Relaxed structures from a DFT study of SiBr2I2 adsorbed on Si-terminated NbSi2(10-12)

They can include metastable forms and reference structures, such as a clean host or a free molecule. Learned potentials proposed many of the starting structures, and made any amorphous part.

A slab (Br2I2Nb27Si61), relaxed in rev-vdW-DF2 with the first 45 atoms held:
92
Lattice="14.3393 0 0 -4.658 10.7008 0 0 0 27.5" pbc="T T F"
Si 10.837 1.617 6
Si 6.56 2.243 6.037
Si -0.275 5.184 6
Si 9.787 5.81 6.037
Si 2.952 8.751 6
Si -1.325 9.377 6.037
Si 13.782 0.504 6.487
Si 2.67 4.071 6.487
Si 5.897 7.638 6.487
Nb 8.364 0.541 6.881
Si 4.105 1.081 6.863
Nb 11.592 4.108 6.881
Si 7.332 4.648 6.863
Nb 0.479 7.674 6.881
Si 10.559 8.215 6.863
Nb 0.284 2.986 7.313
Nb 3.511 6.553 7.313
Nb 6.738 10.12 7.313
Nb 1.702 0.082 7.744
Nb 4.929 3.648 7.744
Nb 8.156 7.215 7.744
Si 9.119 3.031 7.763
Si -1.993 6.598 7.763
Si 1.234 10.165 7.763
Si 12.238 1.901 8.138
Si 1.126 5.468 8.138
Si 4.353 9.035 8.138
Si 6.803 2.023 8.588
Si 2.526 2.649 8.626
Si 10.03 5.59 8.588
Si 5.753 6.216 8.626
Si -1.082 9.157 8.588
Si 8.981 9.783 8.626
Si 9.748 0.911 9.076
Si -1.364 4.478 9.076
Si 1.863 8.045 9.076
Nb 4.331 0.947 9.47
Si 0.071 1.487 9.451
Nb 7.558 4.514 9.47
Si 3.298 5.054 9.451
Nb 10.785 8.081 9.47
Si 6.525 8.621 9.451
Nb 10.589 3.393 9.901
Nb -0.523 6.96 9.901
Nb 2.704 10.526 9.901
Nb 12.009 0.502 10.325
Si 5.078 3.414 10.323
Nb 0.892 4.06 10.313
Si 8.332 6.994 10.344
Nb 4.113 7.631 10.304
Si -2.806 10.566 10.32
Si 8.219 2.305 10.709
Si 11.438 5.872 10.747
Si 0.336 9.438 10.704
Si 12.835 3.101 11.196
Si 5.922 5.964 11.168
Si 1.723 6.634 11.176
Si 9.183 9.542 11.237
Si 4.949 10.21 11.191
Si 2.73 2.433 11.259
Si 5.708 1.322 11.711
Si -2.165 8.474 11.666
Si 8.942 4.898 11.751
Nb 0.313 1.382 12.027
Nb 3.533 4.948 12.035
Nb 6.741 8.502 12.033
Si 10.447 1.894 12.2
Si -0.646 5.46 12.214
Si 2.578 9.032 12.206
Nb 3.362 0.208 12.408
Nb 6.582 3.762 12.406
Nb 9.811 7.355 12.495
Nb 7.964 0.878 12.865
Nb 11.207 4.447 12.94
Si 4.386 7.339 12.939
Nb 0.089 8.026 12.864
Si 12.278 0.111 12.968
Si 1.162 3.798 12.95
Si 4.205 2.634 13.215
Si 7.257 6.194 13.154
Si -3.659 9.818 13.17
Si 12.717 2.394 13.527
Si -2.156 6.937 13.544
Si 8.895 3.251 13.591
Si 1.722 6.186 13.574
Si 4.863 9.686 13.585
Si 1.034 10.425 13.605
I 8.93 7.238 15.494
I 11.973 4.521 15.834
Si 10.934 6.617 16.987
Br -1.986 8.325 17.246
Br 10.135 6.025 18.99

A slab (Br2I2Nb27Si61), relaxed in rev-vdW-DF2 with the first 45 atoms held:
92
Lattice="14.3393 0 0 -4.658 10.7008 0 0 0 27.5" pbc="T T F"
Si 10.837 1.617 6
Si 6.56 2.243 6.037
Si -0.275 5.184 6
Si 9.787 5.81 6.037
Si 2.952 8.751 6
Si -1.325 9.377 6.037
Si 13.782 0.504 6.487
Si 2.67 4.071 6.487
Si 5.897 7.638 6.487
Nb 8.364 0.541 6.881
Si 4.105 1.081 6.863
Nb 11.592 4.108 6.881
Si 7.332 4.648 6.863
Nb 0.479 7.674 6.881
Si 10.559 8.215 6.863
Nb 0.284 2.986 7.313
Nb 3.511 6.553 7.313
Nb 6.738 10.12 7.313
Nb 1.702 0.082 7.744
Nb 4.929 3.648 7.744
Nb 8.156 7.215 7.744
Si 9.119 3.031 7.763
Si -1.993 6.598 7.763
Si 1.234 10.165 7.763
Si 12.238 1.901 8.138
Si 1.126 5.468 8.138
Si 4.353 9.035 8.138
Si 6.803 2.023 8.588
Si 2.526 2.649 8.626
Si 10.03 5.59 8.588
Si 5.753 6.216 8.626
Si -1.082 9.157 8.588
Si 8.981 9.783 8.626
Si 9.748 0.911 9.076
Si -1.364 4.478 9.076
Si 1.863 8.045 9.076
Nb 4.331 0.947 9.47
Si 0.071 1.487 9.451
Nb 7.558 4.514 9.47
Si 3.298 5.054 9.451
Nb 10.785 8.081 9.47
Si 6.525 8.621 9.451
Nb 10.589 3.393 9.901
Nb -0.523 6.96 9.901
Nb 2.704 10.526 9.901
Nb 12.008 0.499 10.316
Si 5.084 3.425 10.32
Nb 0.893 4.063 10.314
Si 8.311 6.994 10.321
Nb 4.121 7.628 10.31
Si -2.797 10.572 10.315
Si 8.22 2.305 10.708
Si 11.449 5.865 10.747
Si 0.337 9.44 10.706
Si 12.836 3.08 11.161
Si 5.959 6.002 11.249
Si 1.724 6.634 11.18
Si 4.955 10.202 11.181
Si 2.735 2.439 11.254
Si 9.184 9.571 11.25
Si 5.706 1.33 11.713
Si 8.96 4.902 11.708
Si -2.16 8.49 11.663
Nb 0.322 1.384 12.025
Nb 3.54 4.952 12.039
Nb 6.769 8.517 12.037
Si 10.467 1.881 12.208
Si -0.653 5.475 12.243
Si 2.578 9.032 12.209
Nb 3.358 0.213 12.405
Nb 6.589 3.777 12.399
Nb 9.811 7.357 12.413
Nb 7.964 0.872 12.857
Si 1.155 3.803 12.949
Si 4.394 7.34 12.946
Nb 0.088 8.031 12.866
Si 12.281 0.2 12.956
Nb 11.218 4.442 12.953
Si 4.199 2.637 13.216
Si 7.434 6.204 13.204
Si -3.683 9.78 13.206
Si 12.867 2.559 13.523
Si 8.884 3.261 13.54
Si 1.71 6.184 13.579
Si -2.191 6.977 13.568
Si 4.887 9.692 13.572
Si 1.031 10.431 13.606
I 11.266 5.056 15.907
Br 10.183 1.367 16.388
I -0.423 2.099 16.737
Si 11.617 2.878 17.172
Br 11.319 3.267 19.341

A slab (Br2I2Nb27Si61), relaxed in rev-vdW-DF2 with the first 45 atoms held:
92
Lattice="14.3393 0 0 -4.658 10.7008 0 0 0 27.5" pbc="T T F"
Si 10.837 1.617 6
Si 6.56 2.243 6.037
Si -0.275 5.184 6
Si 9.787 5.81 6.037
Si 2.952 8.751 6
Si -1.325 9.377 6.037
Si 13.782 0.504 6.487
Si 2.67 4.071 6.487
Si 5.897 7.638 6.487
Nb 8.364 0.541 6.881
Si 4.105 1.081 6.863
Nb 11.592 4.108 6.881
Si 7.332 4.648 6.863
Nb 0.479 7.674 6.881
Si 10.559 8.215 6.863
Nb 0.284 2.986 7.313
Nb 3.511 6.553 7.313
Nb 6.738 10.12 7.313
Nb 1.702 0.082 7.744
Nb 4.929 3.648 7.744
Nb 8.156 7.215 7.744
Si 9.119 3.031 7.763
Si -1.993 6.598 7.763
Si 1.234 10.165 7.763
Si 12.238 1.901 8.138
Si 1.126 5.468 8.138
Si 4.353 9.035 8.138
Si 6.803 2.023 8.588
Si 2.526 2.649 8.626
Si 10.03 5.59 8.588
Si 5.753 6.216 8.626
Si -1.082 9.157 8.588
Si 8.981 9.783 8.626
Si 9.748 0.911 9.076
Si -1.364 4.478 9.076
Si 1.863 8.045 9.076
Nb 4.331 0.947 9.47
Si 0.071 1.487 9.451
Nb 7.558 4.514 9.47
Si 3.298 5.054 9.451
Nb 10.785 8.081 9.47
Si 6.525 8.621 9.451
Nb 10.589 3.393 9.901
Nb -0.523 6.96 9.901
Nb 2.704 10.526 9.901
Nb 11.999 0.497 10.303
Si 5.081 3.42 10.326
Nb 0.894 4.06 10.306
Si 8.31 6.986 10.326
Nb 4.121 7.624 10.31
Si -2.781 10.559 10.344
Si 8.221 2.304 10.709
Si 11.448 5.871 10.712
Si 0.326 9.439 10.724
Si 12.83 3.073 11.181
Si 1.721 6.632 11.183
Si 9.154 9.542 11.191
Si 4.953 10.204 11.178
Si 2.722 2.414 11.254
Si 5.954 5.993 11.257
Si 5.698 1.318 11.719
Si 8.937 4.891 11.709
Si -2.189 8.465 11.734
Nb 0.289 1.379 12.022
Nb 3.534 4.947 12.036
Nb 6.76 8.515 12.035
Si 10.464 1.896 12.207
Si -0.649 5.458 12.206
Si 2.602 9.009 12.19
Nb 6.588 3.766 12.413
Nb 9.808 7.334 12.419
Nb 3.342 0.203 12.493
Si 12.28 0.22 12.933
Nb 7.974 0.886 12.861
Si 1.148 3.765 12.944
Nb 11.194 4.447 12.866
Si 4.393 7.355 12.95
Nb 0.081 8.009 12.872
Si 4.212 2.671 13.193
Si 7.433 6.203 13.211
Si -3.829 9.789 13.173
Si 12.8 2.586 13.579
Si 8.926 3.294 13.602
Si 1.679 6.134 13.576
Si -2.183 6.827 13.599
Si 4.937 9.739 13.574
Si 1.112 10.382 13.572
I -1.525 10.193 15.569
Br 1.952 3.1 16.477
I 13.555 0.414 16.646
Si 1.588 0.961 17.001
Br 2.139 0.62 19.131

A slab (Br2I2Nb27Si61), relaxed in rev-vdW-DF2 with the first 45 atoms held:
92
Lattice="14.3393 0 0 -4.658 10.7008 0 0 0 27.5" pbc="T T F"
Si 10.837 1.617 6
Si 6.56 2.243 6.037
Si -0.275 5.184 6
Si 9.787 5.81 6.037
Si 2.952 8.751 6
Si -1.325 9.377 6.037
Si 13.782 0.504 6.487
Si 2.67 4.071 6.487
Si 5.897 7.638 6.487
Nb 8.364 0.541 6.881
Si 4.105 1.081 6.863
Nb 11.592 4.108 6.881
Si 7.332 4.648 6.863
Nb 0.479 7.674 6.881
Si 10.559 8.215 6.863
Nb 0.284 2.986 7.313
Nb 3.511 6.553 7.313
Nb 6.738 10.12 7.313
Nb 1.702 0.082 7.744
Nb 4.929 3.648 7.744
Nb 8.156 7.215 7.744
Si 9.119 3.031 7.763
Si -1.993 6.598 7.763
Si 1.234 10.165 7.763
Si 12.238 1.901 8.138
Si 1.126 5.468 8.138
Si 4.353 9.035 8.138
Si 6.803 2.023 8.588
Si 2.526 2.649 8.626
Si 10.03 5.59 8.588
Si 5.753 6.216 8.626
Si -1.082 9.157 8.588
Si 8.981 9.783 8.626
Si 9.748 0.911 9.076
Si -1.364 4.478 9.076
Si 1.863 8.045 9.076
Nb 4.331 0.947 9.47
Si 0.071 1.487 9.451
Nb 7.558 4.514 9.47
Si 3.298 5.054 9.451
Nb 10.785 8.081 9.47
Si 6.525 8.621 9.451
Nb 10.589 3.393 9.901
Nb -0.523 6.96 9.901
Nb 2.704 10.526 9.901
Nb 12.008 0.498 10.312
Si 5.084 3.424 10.321
Nb 0.893 4.063 10.315
Si 8.31 6.994 10.322
Nb 4.121 7.628 10.311
Si -2.798 10.573 10.317
Si 8.22 2.307 10.71
Si 11.449 5.864 10.746
Si 0.337 9.44 10.706
Si 12.835 3.083 11.166
Si 5.96 6 11.247
Si 1.724 6.634 11.181
Si 4.957 10.207 11.184
Si 2.734 2.438 11.256
Si 9.183 9.571 11.25
Si 5.709 1.329 11.713
Si 8.962 4.903 11.706
Si -2.159 8.491 11.66
Nb 0.32 1.383 12.028
Nb 3.54 4.95 12.038
Nb 6.767 8.515 12.037
Si 10.466 1.884 12.205
Si -0.655 5.475 12.243
Si 2.577 9.031 12.207
Nb 3.36 0.213 12.405
Nb 6.59 3.777 12.4
Nb 9.812 7.358 12.412
Nb 7.965 0.872 12.859
Si 4.395 7.325 12.947
Nb 0.088 8.03 12.866
Si 12.28 0.19 12.95
Si 1.155 3.802 12.95
Nb 11.217 4.446 12.958
Si 4.202 2.636 13.215
Si 7.436 6.203 13.204
Si -3.68 9.779 13.204
Si 12.849 2.547 13.522
Si 8.885 3.272 13.545
Si 1.708 6.181 13.579
Si -2.193 6.981 13.568
Si 4.865 9.663 13.569
Si 1.031 10.43 13.606
I 11.328 5.088 15.92
I 10.195 1.214 16.297
Br -0.501 2.305 16.832
Si 11.722 2.923 17.215
Br 11.461 3.357 19.383

A slab (Br2I2Nb27Si61), relaxed in rev-vdW-DF2 with the first 45 atoms held:
92
Lattice="14.3393 0 0 -4.658 10.7008 0 0 0 27.5" pbc="T T F"
Si 10.837 1.617 6
Si 6.56 2.243 6.037
Si -0.275 5.184 6
Si 9.787 5.81 6.037
Si 2.952 8.751 6
Si -1.325 9.377 6.037
Si 13.782 0.504 6.487
Si 2.67 4.071 6.487
Si 5.897 7.638 6.487
Nb 8.364 0.541 6.881
Si 4.105 1.081 6.863
Nb 11.592 4.108 6.881
Si 7.332 4.648 6.863
Nb 0.479 7.674 6.881
Si 10.559 8.215 6.863
Nb 0.284 2.986 7.313
Nb 3.511 6.553 7.313
Nb 6.738 10.12 7.313
Nb 1.702 0.082 7.744
Nb 4.929 3.648 7.744
Nb 8.156 7.215 7.744
Si 9.119 3.031 7.763
Si -1.993 6.598 7.763
Si 1.234 10.165 7.763
Si 12.238 1.901 8.138
Si 1.126 5.468 8.138
Si 4.353 9.035 8.138
Si 6.803 2.023 8.588
Si 2.526 2.649 8.626
Si 10.03 5.59 8.588
Si 5.753 6.216 8.626
Si -1.082 9.157 8.588
Si 8.981 9.783 8.626
Si 9.748 0.911 9.076
Si -1.364 4.478 9.076
Si 1.863 8.045 9.076
Nb 4.331 0.947 9.47
Si 0.071 1.487 9.451
Nb 7.558 4.514 9.47
Si 3.298 5.054 9.451
Nb 10.785 8.081 9.47
Si 6.525 8.621 9.451
Nb 10.589 3.393 9.901
Nb -0.523 6.96 9.901
Nb 2.704 10.526 9.901
Nb 12.008 0.499 10.315
Si 5.08 3.423 10.317
Nb 0.892 4.062 10.308
Si 8.313 6.996 10.317
Nb 4.121 7.629 10.309
Si -2.796 10.568 10.317
Si 8.218 2.299 10.708
Si 11.451 5.874 10.739
Si 0.337 9.439 10.706
Si 12.834 3.077 11.165
Si 5.954 6.003 11.243
Si 1.725 6.633 11.174
Si 4.953 10.201 11.182
Si 2.732 2.435 11.254
Si 9.181 9.573 11.255
Si 5.704 1.329 11.714
Si 8.956 4.904 11.713
Si -2.168 8.482 11.677
Nb 0.317 1.383 12.03
Nb 3.54 4.953 12.039
Nb 6.768 8.518 12.036
Si 10.478 1.889 12.219
Si -0.641 5.464 12.228
Si 2.579 9.028 12.212
Nb 3.359 0.21 12.407
Nb 6.576 3.78 12.393
Nb 9.813 7.356 12.399
Nb 7.962 0.866 12.861
Si 1.171 3.802 12.937
Nb 11.211 4.455 12.948
Si 4.395 7.351 12.947
Nb 0.081 8.024 12.858
Si 12.28 0.202 12.959
Si 4.197 2.637 13.215
Si 7.418 6.213 13.198
Si -3.674 9.77 13.207
Si 12.864 2.578 13.53
Si 8.848 3.232 13.526
Si 1.722 6.199 13.573
Si -2.192 6.927 13.568
Si 4.904 9.709 13.578
Si 1.03 10.424 13.603
I 10.531 4.463 15.846
Br 0.017 4.387 16.568
Si -1.871 5.282 17.362
I -1.691 7.733 17.363
Br 12.098 4.527 19.427
